Relaxed structures: Fm-3m Au(100) on I4/mcm Mo2B(211)

8 cells of Au(100) on 2 of Mo2B(211), with [010] along [11-3]; the film is strained by −0.4% and −1.6% in the plane and +1.5% along its normal. The learned potential PET-MAD placed the film on the substrate, for up to three pairs of terminations. DFT then relaxed up to 6 Å on each side of the interface, with the rest of the substrate held and the rest of the film rigid, and the same atoms of each slab alone.

The interface (Au48B24Mo48), relaxed in r2SCAN+rVV10:
120
Lattice="3.7016 7.242 0 -5.4545 7.242 0 0 0 38.4" pbc="T T F"
B 0.954 3.382 7.147
B 0.078 10.623 7.147
Mo -1.217 6.933 7.332
Mo 3.361 6.933 7.332
Mo -1.343 3.886 7.42
Mo -2.219 11.128 7.42
Mo -3.327 8.633 7.566
Mo 1.251 8.633 7.566
B -0.086 2.003 7.651
B -0.962 9.245 7.651
Mo -3.577 5.62 7.757
Mo 1.001 5.62 7.757
B -2.508 7.12 9.21
B 2.07 7.12 9.21
Mo 0.91 3.437 9.387
Mo 0.033 10.679 9.387
Mo -1.277 5.149 9.614
Mo -4.753 7.688 9.559
Mo -0.175 7.688 9.559
Mo -2.154 12.391 9.614
Mo -1.42 2.196 9.935
Mo -2.297 9.438 9.935
B -3.527 5.734 10.085
B 1.051 5.734 10.085
B -0.363 3.786 11.341
B -1.24 11.028 11.341
Mo -2.435 7.222 11.498
Mo 2.143 7.222 11.498
Mo 0.796 1.82 11.834
Mo -2.599 4.218 11.802
Mo 1.979 4.218 11.802
Mo -0.081 9.062 11.834
Mo -0.179 6.054 12.186
Mo -1.056 13.296 12.186
B -1.493 2.159 12.363
B -2.37 9.401 12.363
B -3.604 7.692 13.46
B 0.974 7.692 13.46
Mo -0.34 3.797 13.636
Mo -1.217 11.039 13.636
Mo -0.421 0.802 13.995
Mo -2.52 5.642 14.039
Mo -1.3 8.041 13.983
Mo 2.068 5.642 14.053
Mo -3.512 9.875 14.371
Mo 1.064 9.872 14.378
B -0.171 6.048 14.495
B -1.06 13.287 14.516
B -1.544 4.167 15.731
Mo -3.666 7.663 15.847
B -2.422 11.405 15.774
Mo 0.914 7.659 15.868
Mo 0.777 4.657 16.191
Mo -0.08 11.924 16.219
Mo -0.362 2.197 16.267
Mo -1.217 9.456 16.254
Mo 3.184 6.438 16.505
Mo -1.376 6.454 16.452
B -3.47 9.98 16.671
B 1.111 9.982 16.682
Mo -1.505 4.274 18.045
B -4.943 7.914 17.955
B -0.368 7.928 18.021
Mo -2.417 11.474 18.124
Mo -2.604 8.459 18.236
Mo 1.92 8.477 18.343
Mo 0.869 6.029 18.41
Mo -3.671 6.059 18.401
Mo 0.741 2.877 18.655
B -1.345 6.538 18.689
Mo -0.134 10.171 18.674
B 3.204 6.493 18.756
Au -0.05 0.565 20.551
Au -1.363 3.101 20.569
Au -1.146 12.238 20.607
Au 1.438 4.49 20.702
Au -1.964 6.012 20.688
Au 0.757 7.243 20.901
Au -2.999 9.043 20.854
Au -0.371 9.681 21.222
Au 0.568 2.499 22.833
Au -0.222 5.196 22.839
Au 2.534 6.17 22.845
Au -3.926 7.019 22.754
Au -2.954 4.412 22.883
Au -1.24 7.806 23.016
Au 1.623 8.875 23.022
Au -2.167 10.738 23.021
Au -0.259 0.689 24.989
Au -1.173 3.427 25.006
Au 1.532 4.348 25.007
Au -2.106 6.107 25.032
Au 0.673 7.035 25.017
Au -3.028 8.84 24.989
Au -0.261 9.769 24.992
Au -1.134 12.494 24.992
Au 0.633 2.513 27.092
Au -3.02 4.323 27.092
Au -0.268 5.228 27.092
Au 2.483 6.134 27.092
Au -3.921 7.039 27.092
Au -1.169 7.944 27.092
Au 1.582 8.849 27.092
Au -2.07 10.66 27.092
Au -0.299 0.695 29.193
Au -1.2 3.41 29.193
Au 1.552 4.316 29.193
Au -2.101 6.126 29.193
Au 0.651 7.031 29.193
Au -3.002 8.842 29.193
Au -0.25 9.747 29.193
Au -1.151 12.463 29.193
Au 0.627 2.506 31.271
Au -3.026 4.317 31.271
Au -0.274 5.222 31.271
Au 2.477 6.127 31.271
Au -3.927 7.033 31.271
Au -1.175 7.938 31.271
Au 1.577 8.843 31.271
Au -2.076 10.654 31.271

The strained slab of Fm-3m Au(100) alone (Au48), relaxed in r2SCAN+rVV10:
48
Lattice="3.7016 7.242 0 -5.4545 7.242 0 0 0 24" pbc="T T F"
Au -0.23 0.689 6.832
Au -1.132 3.405 6.831
Au 1.62 4.31 6.831
Au -2.033 6.121 6.831
Au 0.72 7.026 6.831
Au -2.933 8.837 6.832
Au -0.181 9.742 6.831
Au -1.082 12.457 6.832
Au 0.693 2.5 8.879
Au -2.96 4.31 8.879
Au -0.208 5.215 8.878
Au 2.544 6.121 8.879
Au -3.861 7.026 8.879
Au -1.109 7.932 8.878
Au 1.643 8.837 8.879
Au -2.01 10.647 8.88
Au -0.237 0.689 10.952
Au -1.137 3.406 10.952
Au 1.615 4.311 10.952
Au -2.037 6.122 10.951
Au 0.713 7.026 10.951
Au -2.94 8.837 10.952
Au -0.187 9.742 10.952
Au -1.087 12.458 10.952
Au 0.686 2.5 13.046
Au -2.967 4.311 13.046
Au -0.215 5.216 13.046
Au 2.537 6.121 13.046
Au -3.868 7.027 13.046
Au -1.116 7.932 13.046
Au 1.636 8.837 13.046
Au -2.017 10.648 13.046
Au -0.246 0.682 15.148
Au -1.147 3.398 15.148
Au 1.605 4.303 15.148
Au -2.048 6.114 15.148
Au 0.704 7.019 15.148
Au -2.949 8.83 15.148
Au -0.197 9.735 15.148
Au -1.098 12.451 15.148
Au 0.68 2.494 17.226
Au -2.972 4.305 17.226
Au -0.221 5.21 17.226
Au 2.531 6.115 17.226
Au -3.873 7.02 17.226
Au -1.122 7.926 17.226
Au 1.63 8.831 17.226
Au -2.023 10.641 17.226
